Relaxed structures from a DFT study of SiMe2(NMe2)2 adsorbed on bare α-quartz SiO2(0001), closed by siloxane bridges

They can include metastable forms and reference structures, such as a clean host or a free molecule. Learned potentials proposed many of the starting structures, and made any amorphous part.

A slab (C6H32N2O77Si36), relaxed in r2SCAN+rVV10 with the first 56 atoms held:
153
Lattice="12.8783 0 0 -6.4392 11.153 0 0 0 29" pbc="T T F"
O 4.898 0.035 5
H 0.004 0.703 5.009
O 0.299 1.628 5
H 8.283 2.296 5.009
O 8.578 3.221 5
H 3.683 3.89 5.009
O 3.978 4.815 5
H -0.916 5.483 5.009
O -0.621 6.408 5
H 7.363 7.076 5.009
O 7.658 8.001 5
H 2.764 8.669 5.009
O 3.058 9.595 5
H -1.836 10.263 5.009
H 6.634 0.006 5.192
H 2.035 1.599 5.192
H 10.314 3.192 5.192
H 5.714 4.786 5.192
H 1.115 6.379 5.192
H -3.485 7.972 5.192
H 4.794 9.565 5.192
O 7.541 0.274 5.441
O 2.942 1.867 5.441
O -1.658 3.46 5.441
O 6.621 5.053 5.441
O 2.022 6.647 5.441
O -2.578 8.24 5.441
O 5.701 9.833 5.441
Si 4.106 0.968 6.098
Si -0.493 2.562 6.098
Si 7.786 4.155 6.098
Si 3.187 5.748 6.098
Si -1.413 7.341 6.098
Si 6.866 8.935 6.098
Si 2.267 10.528 6.098
O 9.677 0.513 6.697
O 5.077 2.107 6.697
O 0.478 3.7 6.697
O 8.757 5.293 6.697
O 4.157 6.887 6.697
O -0.442 8.48 6.697
O -5.042 10.073 6.697
O -0.869 1.538 7.291
O 7.41 3.131 7.291
O 2.81 4.724 7.291
O -1.789 6.317 7.291
O 6.49 7.911 7.291
O 1.891 9.504 7.291
O -2.709 11.097 7.291
Si 10.744 0.739 7.89
Si 6.144 2.333 7.89
Si 1.545 3.926 7.89
Si -3.054 5.519 7.89
Si 5.224 7.113 7.89
Si 0.625 8.706 7.89
Si -3.974 10.299 7.89
O 6.551 0.881 8.454
O 1.942 2.473 8.458
O 10.222 4.066 8.458
O 5.619 5.659 8.457
O 1.03 7.254 8.455
O -3.568 8.848 8.457
O 4.704 10.44 8.459
O 10.147 1.573 9.131
O 5.546 3.164 9.132
O 0.957 4.762 9.134
O -3.644 6.356 9.133
O 4.636 7.948 9.135
O 0.037 9.541 9.134
O -4.564 11.134 9.134
Si 1.862 1.481 9.72
Si 10.138 3.072 9.717
Si 5.534 4.664 9.716
Si 0.945 6.263 9.717
Si -3.654 7.857 9.72
Si 4.621 9.448 9.721
Si 0.026 11.043 9.715
O 5.15 0.002 10.658
O 7.707 0.244 10.688
O 0.552 1.581 10.673
O 3.105 1.842 10.689
O 8.83 3.181 10.672
O -1.493 3.418 10.685
O 4.225 4.772 10.669
O 6.781 5.01 10.683
O -0.369 6.372 10.662
O 2.187 6.616 10.691
O 7.905 7.971 10.661
O -2.419 8.207 10.7
O 3.309 9.55 10.671
O 5.862 9.807 10.693
Si 7.83 0.322 12.303
Si 0.51 1.429 12.298
Si 3.233 1.912 12.303
Si 8.791 3.03 12.297
Si -1.361 3.499 12.299
Si 4.186 4.62 12.294
Si 6.911 5.097 12.296
Si -0.415 6.208 12.287
Si 2.309 6.691 12.306
Si 7.867 7.812 12.285
Si -2.288 8.278 12.32
Si 3.265 9.4 12.296
Si 5.99 9.877 12.308
Si -1.333 10.99 12.281
O 8.861 1.478 12.712
O 4.263 3.069 12.711
O -0.322 4.654 12.686
O 7.946 6.255 12.681
O 3.336 7.849 12.715
O -1.249 9.439 12.688
O -5.855 11.03 12.716
O 3.76 0.492 12.847
O -1.771 6.847 12.841
O 6.374 0.597 12.93
O -0.838 2.084 12.857
O 1.78 2.187 12.939
O 7.446 3.688 12.861
O 10.065 3.787 12.935
O 2.841 5.277 12.86
O 5.46 5.379 12.931
O 0.853 6.968 12.934
O 6.517 8.458 12.853
O -3.745 8.567 12.937
O 1.92 10.06 12.857
O 4.536 10.155 12.94
H -3.594 6.236 14.909
H 0.074 9.526 14.87
H -1.582 5.243 15.146
H -2.213 10.318 15.219
H 8.048 7.401 15.404
H 0.023 5.788 15.632
H 0.581 7.997 15.576
C 8.629 6.523 15.732
C -0.058 8.867 15.733
H 7.915 5.704 15.898
N -1.451 8.466 15.863
C -0.985 5.58 15.995
H -3.356 9.311 16.111
C -2.312 9.621 16.059
H 0.309 9.406 16.622
H -0.917 4.746 16.698
Si -1.785 7.048 16.825
N -3.483 6.799 16.927
H -2.072 10.187 16.975
H 8.009 8.14 17.814
C 8.564 7.214 18.035
H 7.822 6.441 18.272
H -0.01 7.282 18.513
C -1.102 7.247 18.556
H -3.715 7.387 18.927
H -1.435 8.172 19.033
H -1.377 6.414 19.206

A slab (C6H32N2O77Si36), relaxed in r2SCAN+rVV10 with the first 56 atoms held:
153
Lattice="12.8783 0 0 -6.4392 11.153 0 0 0 29" pbc="T T F"
O 4.898 0.035 5
H 0.004 0.703 5.009
O 0.299 1.628 5
H 8.283 2.296 5.009
O 8.578 3.221 5
H 3.683 3.89 5.009
O 3.978 4.815 5
H -0.916 5.483 5.009
O -0.621 6.408 5
H 7.363 7.076 5.009
O 7.658 8.001 5
H 2.764 8.669 5.009
O 3.058 9.595 5
H -1.836 10.263 5.009
H 6.634 0.006 5.192
H 2.035 1.599 5.192
H 10.314 3.192 5.192
H 5.714 4.786 5.192
H 1.115 6.379 5.192
H -3.485 7.972 5.192
H 4.794 9.565 5.192
O 7.541 0.274 5.441
O 2.942 1.867 5.441
O -1.658 3.46 5.441
O 6.621 5.053 5.441
O 2.022 6.647 5.441
O -2.578 8.24 5.441
O 5.701 9.833 5.441
Si 4.106 0.968 6.098
Si -0.493 2.562 6.098
Si 7.786 4.155 6.098
Si 3.187 5.748 6.098
Si -1.413 7.341 6.098
Si 6.866 8.935 6.098
Si 2.267 10.528 6.098
O 9.677 0.513 6.697
O 5.077 2.107 6.697
O 0.478 3.7 6.697
O 8.757 5.293 6.697
O 4.157 6.887 6.697
O -0.442 8.48 6.697
O -5.042 10.073 6.697
O -0.869 1.538 7.291
O 7.41 3.131 7.291
O 2.81 4.724 7.291
O -1.789 6.317 7.291
O 6.49 7.911 7.291
O 1.891 9.504 7.291
O -2.709 11.097 7.291
Si 10.744 0.739 7.89
Si 6.144 2.333 7.89
Si 1.545 3.926 7.89
Si -3.054 5.519 7.89
Si 5.224 7.113 7.89
Si 0.625 8.706 7.89
Si -3.974 10.299 7.89
O 6.55 0.882 8.456
O 1.938 2.47 8.451
O 10.226 4.069 8.461
O 5.631 5.662 8.454
O 1.024 7.254 8.459
O -3.577 8.846 8.455
O 4.704 10.441 8.461
O 10.154 1.576 9.133
O 5.553 3.169 9.133
O 0.96 4.761 9.136
O -3.655 6.352 9.129
O 4.635 7.948 9.135
O 0.035 9.543 9.133
O -4.569 11.132 9.132
Si 1.856 1.48 9.714
Si 10.143 3.075 9.721
Si 5.546 4.67 9.716
Si 0.945 6.262 9.721
Si -3.663 7.851 9.714
Si 4.623 9.447 9.722
Si 0.026 11.044 9.718
O 5.154 0.007 10.664
O 7.712 0.239 10.688
O 0.546 1.583 10.667
O 3.102 1.839 10.677
O 8.831 3.179 10.671
O -1.492 3.428 10.692
O 4.231 4.788 10.66
O 6.788 5.02 10.689
O -0.366 6.363 10.672
O 2.187 6.621 10.693
O 7.906 7.96 10.667
O -2.414 8.194 10.679
O 3.312 9.549 10.674
O 5.866 9.802 10.694
Si 7.833 0.319 12.303
Si 0.51 1.434 12.292
Si 3.235 1.912 12.29
Si 8.788 3.026 12.296
Si -1.366 3.504 12.307
Si 4.191 4.622 12.284
Si 6.915 5.098 12.304
Si -0.409 6.211 12.297
Si 2.315 6.69 12.308
Si 7.87 7.808 12.293
Si -2.281 8.283 12.292
Si 3.269 9.399 12.298
Si 5.994 9.879 12.309
Si -1.329 10.995 12.291
O 8.866 1.474 12.71
O 4.275 3.067 12.678
O -0.335 4.66 12.713
O 7.945 6.256 12.708
O 3.344 7.848 12.716
O -1.244 9.438 12.672
O -5.852 11.036 12.71
O 3.755 0.491 12.837
O 6.379 0.606 12.928
O -0.835 2.089 12.858
O 1.783 2.195 12.926
O 7.443 3.683 12.859
O 10.059 3.783 12.938
O 2.844 5.272 12.852
O 5.46 5.377 12.933
O -1.755 6.87 12.856
O 0.862 6.968 12.941
O 6.526 8.463 12.86
O -3.733 8.566 12.926
O 1.921 10.055 12.858
O 4.54 10.157 12.94
H -0.112 8.776 14.927
H 4.885 1.64 15.002
H -3.83 10.563 14.958
H 3.387 2.545 15.331
H -1.777 8.525 15.464
H 1.045 10.812 15.484
C 4.357 2.23 15.75
C -0.811 8.945 15.752
H 4.942 3.143 15.929
C -3.847 10.277 16.012
N -0.931 10.368 16.031
H -3.961 9.191 16.061
C 0.366 10.948 16.334
H 6.707 0.861 16.534
H -4.742 10.714 16.463
H -0.439 8.375 16.62
Si -2.331 10.904 16.912
N 4.208 1.472 16.975
H 0.846 10.479 17.209
H 2.567 2.578 17.758
C 3.583 2.247 18.025
H 4.172 3.149 18.235
H -2.234 9.172 18.654
C -2.364 10.258 18.668
H 3.52 1.672 18.948
H -3.309 10.46 19.177
H -1.557 10.679 19.272

A slab (C6H32N2O77Si36), relaxed in r2SCAN+rVV10 with the first 56 atoms held:
153
Lattice="12.8783 0 0 -6.4392 11.153 0 0 0 29" pbc="T T F"
O 4.898 0.035 5
H 0.004 0.703 5.009
O 0.299 1.628 5
H 8.283 2.296 5.009
O 8.578 3.221 5
H 3.683 3.89 5.009
O 3.978 4.815 5
H -0.916 5.483 5.009
O -0.621 6.408 5
H 7.363 7.076 5.009
O 7.658 8.001 5
H 2.764 8.669 5.009
O 3.058 9.595 5
H -1.836 10.263 5.009
H 6.634 0.006 5.192
H 2.035 1.599 5.192
H 10.314 3.192 5.192
H 5.714 4.786 5.192
H 1.115 6.379 5.192
H -3.485 7.972 5.192
H 4.794 9.565 5.192
O 7.541 0.274 5.441
O 2.942 1.867 5.441
O -1.658 3.46 5.441
O 6.621 5.053 5.441
O 2.022 6.647 5.441
O -2.578 8.24 5.441
O 5.701 9.833 5.441
Si 4.106 0.968 6.098
Si -0.493 2.562 6.098
Si 7.786 4.155 6.098
Si 3.187 5.748 6.098
Si -1.413 7.341 6.098
Si 6.866 8.935 6.098
Si 2.267 10.528 6.098
O 9.677 0.513 6.697
O 5.077 2.107 6.697
O 0.478 3.7 6.697
O 8.757 5.293 6.697
O 4.157 6.887 6.697
O -0.442 8.48 6.697
O -5.042 10.073 6.697
O -0.869 1.538 7.291
O 7.41 3.131 7.291
O 2.81 4.724 7.291
O -1.789 6.317 7.291
O 6.49 7.911 7.291
O 1.891 9.504 7.291
O -2.709 11.097 7.291
Si 10.744 0.739 7.89
Si 6.144 2.333 7.89
Si 1.545 3.926 7.89
Si -3.054 5.519 7.89
Si 5.224 7.113 7.89
Si 0.625 8.706 7.89
Si -3.974 10.299 7.89
O 6.547 0.882 8.458
O 1.944 2.474 8.459
O 10.225 4.068 8.46
O 5.624 5.66 8.454
O 1.022 7.253 8.458
O -3.568 8.847 8.452
O 4.705 10.44 8.457
O 10.155 1.574 9.134
O 5.549 3.166 9.131
O 0.954 4.761 9.134
O -3.647 6.355 9.132
O 4.636 7.948 9.136
O 0.037 9.542 9.135
O -4.563 11.133 9.135
Si 1.863 1.48 9.72
Si 10.143 3.074 9.72
Si 5.54 4.666 9.715
Si 0.941 6.261 9.72
Si -3.655 7.856 9.714
Si 4.623 9.449 9.72
Si 0.025 11.042 9.72
O 7.706 0.244 10.693
O 0.552 1.584 10.672
O 3.107 1.835 10.691
O 8.832 3.178 10.671
O -1.491 3.428 10.691
O 4.225 4.774 10.66
O 6.785 5.013 10.684
O -0.37 6.363 10.672
O 2.184 6.618 10.689
O 7.909 7.975 10.658
O -2.409 8.204 10.684
O 3.31 9.556 10.67
O 5.864 9.807 10.693
O -1.288 11.149 10.67
Si 7.832 0.319 12.308
Si 0.511 1.432 12.297
Si 3.235 1.913 12.306
Si 8.787 3.027 12.296
Si -1.365 3.503 12.306
Si 4.187 4.621 12.284
Si 6.917 5.101 12.3
Si -0.412 6.213 12.297
Si 2.313 6.691 12.304
Si 7.868 7.811 12.283
Si -2.284 8.286 12.298
Si 3.268 9.4 12.294
Si 5.992 9.878 12.308
Si -1.33 10.994 12.294
O 8.862 1.476 12.714
O 4.268 3.071 12.704
O -0.337 4.661 12.713
O 7.957 6.256 12.676
O 3.346 7.848 12.703
O -1.253 9.441 12.704
O -5.854 11.033 12.714
O 3.763 0.497 12.857
O 6.379 0.598 12.938
O -0.836 2.088 12.858
O 1.781 2.192 12.937
O 7.441 3.685 12.856
O 10.06 3.782 12.936
O 2.841 5.273 12.85
O 5.459 5.384 12.917
O -1.759 6.87 12.857
O 0.86 6.97 12.938
O 6.521 8.459 12.852
O -3.739 8.572 12.923
O 1.922 10.055 12.858
O 4.539 10.155 12.94
H 9.257 5.629 14.877
H 5.25 6.987 14.852
H 5.655 3.876 15.179
H 3.574 6.678 15.343
H -4.348 7.88 15.382
H 8.372 4.248 15.527
C 4.518 7.163 15.638
C 8.706 5.263 15.75
H 4.325 8.244 15.685
N 7.573 6.126 16.034
C 5.797 3.832 16.261
C 8 7.496 16.261
H 7.136 8.134 16.449
H 6.543 3.06 16.465
H 9.42 5.211 16.589
H 4.857 3.494 16.706
N 5.005 6.673 16.91
Si 6.26 5.496 16.982
H -4.19 7.589 17.117
H 3.104 6.421 17.822
C 4.072 6.919 17.988
H 3.87 7.994 18.083
H 7.636 4.647 18.829
C 6.725 5.25 18.778
H 4.472 6.57 18.938
H 5.959 4.721 19.349
H 6.93 6.197 19.283

A slab (C6H32N2O77Si36), relaxed in r2SCAN+rVV10 with the first 56 atoms held:
153
Lattice="12.8783 0 0 -6.4392 11.153 0 0 0 29" pbc="T T F"
O 4.898 0.035 5
H 0.004 0.703 5.009
O 0.299 1.628 5
H 8.283 2.296 5.009
O 8.578 3.221 5
H 3.683 3.89 5.009
O 3.978 4.815 5
H -0.916 5.483 5.009
O -0.621 6.408 5
H 7.363 7.076 5.009
O 7.658 8.001 5
H 2.764 8.669 5.009
O 3.058 9.595 5
H -1.836 10.263 5.009
H 6.634 0.006 5.192
H 2.035 1.599 5.192
H 10.314 3.192 5.192
H 5.714 4.786 5.192
H 1.115 6.379 5.192
H -3.485 7.972 5.192
H 4.794 9.565 5.192
O 7.541 0.274 5.441
O 2.942 1.867 5.441
O -1.658 3.46 5.441
O 6.621 5.053 5.441
O 2.022 6.647 5.441
O -2.578 8.24 5.441
O 5.701 9.833 5.441
Si 4.106 0.968 6.098
Si -0.493 2.562 6.098
Si 7.786 4.155 6.098
Si 3.187 5.748 6.098
Si -1.413 7.341 6.098
Si 6.866 8.935 6.098
Si 2.267 10.528 6.098
O 9.677 0.513 6.697
O 5.077 2.107 6.697
O 0.478 3.7 6.697
O 8.757 5.293 6.697
O 4.157 6.887 6.697
O -0.442 8.48 6.697
O -5.042 10.073 6.697
O -0.869 1.538 7.291
O 7.41 3.131 7.291
O 2.81 4.724 7.291
O -1.789 6.317 7.291
O 6.49 7.911 7.291
O 1.891 9.504 7.291
O -2.709 11.097 7.291
Si 10.744 0.739 7.89
Si 6.144 2.333 7.89
Si 1.545 3.926 7.89
Si -3.054 5.519 7.89
Si 5.224 7.113 7.89
Si 0.625 8.706 7.89
Si -3.974 10.299 7.89
O 6.54 0.879 8.457
O 1.944 2.473 8.457
O 10.222 4.066 8.457
O 5.629 5.661 8.454
O 1.023 7.252 8.453
O -3.575 8.847 8.458
O 4.707 10.439 8.453
O 10.151 1.572 9.134
O 5.558 3.168 9.135
O 0.954 4.76 9.134
O -3.642 6.354 9.135
O 4.635 7.947 9.135
O 0.037 9.54 9.136
O -4.567 11.133 9.133
Si 1.86 1.48 9.718
Si 10.136 3.072 9.718
Si 5.545 4.67 9.717
Si 0.939 6.262 9.716
Si -3.658 7.854 9.72
Si 4.622 9.448 9.715
Si 0.021 11.041 9.72
O 7.702 0.249 10.689
O 0.549 1.587 10.67
O 3.104 1.833 10.688
O 8.824 3.179 10.668
O -1.498 3.425 10.688
O 4.23 4.775 10.66
O 6.785 5.027 10.691
O -0.377 6.367 10.662
O 2.179 6.623 10.687
O 7.907 7.957 10.669
O -2.417 8.214 10.692
O 3.307 9.556 10.661
O 5.865 9.806 10.686
O -1.291 11.142 10.671
Si 7.828 0.32 12.305
Si 0.507 1.436 12.295
Si 3.232 1.911 12.302
Si 8.781 3.028 12.293
Si -1.371 3.505 12.302
Si 4.183 4.62 12.285
Si 6.905 5.101 12.307
Si -0.418 6.216 12.286
Si 2.306 6.69 12.305
Si 7.862 7.807 12.294
Si -2.292 8.287 12.307
Si 3.263 9.4 12.285
Si 5.988 9.882 12.301
Si -1.334 10.992 12.296
O 8.859 1.477 12.71
O 4.266 3.067 12.699
O -0.341 4.664 12.7
O 7.935 6.257 12.716
O 3.34 7.848 12.698
O -1.26 9.441 12.714
O -5.859 11.037 12.71
O 2.827 5.264 12.832
O 1.917 10.054 12.848
O 3.758 0.495 12.856
O 6.375 0.598 12.937
O -0.839 2.093 12.858
O 1.779 2.194 12.935
O 7.435 3.684 12.856
O 10.053 3.786 12.933
O 5.449 5.38 12.932
O -1.765 6.868 12.854
O 0.851 6.977 12.927
O 6.513 8.464 12.85
O -3.747 8.566 12.937
O 4.532 10.162 12.925
H 1.323 4.529 14.859
H 4.566 7.267 14.873
H 1.729 8.528 15.15
H 3.639 4.036 15.279
H 5.155 8.859 15.392
H 0.574 5.961 15.574
H 6.107 7.404 15.726
C 5.082 7.797 15.673
C 1.294 5.16 15.753
N 2.612 5.707 16.026
C 3.593 4.649 16.188
C 1.578 8.416 16.226
H 4.581 5.072 16.37
H 0.525 8.173 16.386
H 0.916 4.539 16.581
H 1.755 9.391 16.689
N 4.397 7.614 16.936
H 3.352 3.969 17.021
Si 2.738 7.153 16.977
H 5.154 9.357 17.883
C 5.079 8.269 18.03
H 6.103 7.886 18.129
H 1.247 6.448 18.794
C 2.245 6.893 18.764
H 4.565 8.091 18.973
H 2.924 6.211 19.282
H 2.198 7.823 19.334
